Relaxed structures from a DFT study of the gas-phase ligand exchange Rh(CH2CHCHCH2)Cp + AlCl3 → Rh(CH2CHCHCH2)Cl + AlCpCl2

They can include metastable forms and fragments. Learned potentials proposed many of the starting structures.

A free molecule (9 C, 11 H and 1 Rh atoms, singlet), relaxed in ωB97X-D3(BJ):
21
pbc="F F F"
Rh -0.003 0.048 -0.058
C -1.389 0.794 -1.469
H -2.433 0.472 -1.391
H -0.977 0.725 -2.481
C -0.962 1.831 -0.58
H -1.64 2.329 0.119
C 0.45 2.044 -0.484
H 0.853 2.704 0.29
C 1.277 1.196 -1.288
H 1.042 1.03 -2.344
H 2.349 1.192 -1.064
C -0.947 -1.789 0.69
H -1.93 -2.121 0.359
C 0.299 -2.13 0.074
H 0.44 -2.772 -0.794
C 1.324 -1.467 0.82
H 2.392 -1.506 0.606
C 0.72 -0.785 1.926
H 1.249 -0.212 2.687
C -0.683 -0.986 1.847
H -1.432 -0.594 2.535

A free molecule (4 C, 1 Cl, 6 H and 1 Rh atoms, singlet), relaxed in ωB97X-D3(BJ):
12
pbc="F F F"
Rh -0.782 -0.244 0.884
C 1.243 -0.201 0.686
H 1.819 -0.107 1.614
H 1.568 -1.03 0.048
C 0.714 1.011 0.121
H 0.916 1.994 0.558
C -0.322 0.872 -0.832
H -0.911 1.749 -1.12
C -0.745 -0.467 -1.14
H -1.716 -0.582 -1.634
H -0.019 -1.243 -1.409
Cl -1.766 -1.752 2.224

The reactants' complex (1 Al, 9 C, 3 Cl, 11 H and 1 Rh atoms, singlet), relaxed in ωB97X-D3(BJ):
25
pbc="F F F"
Rh -0.112 0.136 0.229
C -1.212 0.946 -1.436
H -2.207 0.525 -1.608
H -0.617 1.058 -2.346
C -1.076 1.9 -0.382
H -1.936 2.239 0.202
C 0.242 2.201 0.088
H 0.355 2.763 1.02
C 1.345 1.532 -0.525
H 1.438 1.528 -1.613
H 2.303 1.559 0.001
C -1.214 -1.623 0.925
H -2.03 -2.06 0.352
C 0.17 -1.965 0.776
H 0.571 -2.751 0.141
C 0.917 -1.141 1.678
H 2.002 -1.149 1.778
C -0.004 -0.335 2.414
H 0.257 0.396 3.179
C -1.32 -0.633 1.949
H -2.244 -0.169 2.295
Al 0.878 -0.953 -1.858
Cl 1.262 0.174 -3.648
Cl -0.544 -2.465 -2.396
Cl 2.776 -1.715 -1.214

An intermediate (1 Al, 9 C, 3 Cl, 11 H and 1 Rh atoms, singlet), relaxed in ωB97X-D3(BJ):
25
pbc="F F F"
Rh -0.317 0.318 -0.739
C -1.203 1.769 -2.024
H -2.174 2.184 -1.742
H -1.162 1.307 -3.015
C -0.055 2.293 -1.399
H -0.119 3.088 -0.652
C 1.169 1.542 -1.498
H 1.997 1.815 -0.837
C 1.163 0.333 -2.237
H 0.646 0.252 -3.199
H 2.031 -0.326 -2.133
C -0.73 -2.534 0.597
H -1.498 -3.195 0.195
C 0.283 -1.868 -0.187
H 0.535 -2.118 -1.22
C 1.047 -1.062 0.675
H 2.004 -0.588 0.455
C 0.494 -1.192 2.017
H 1.139 -1.112 2.902
C -0.577 -2.173 1.915
H -1.204 -2.49 2.75
Al -0.557 0.53 2.303
Cl 0.707 2.231 2.052
Cl -2.166 0.525 0.803
Cl -1.455 0.472 4.218
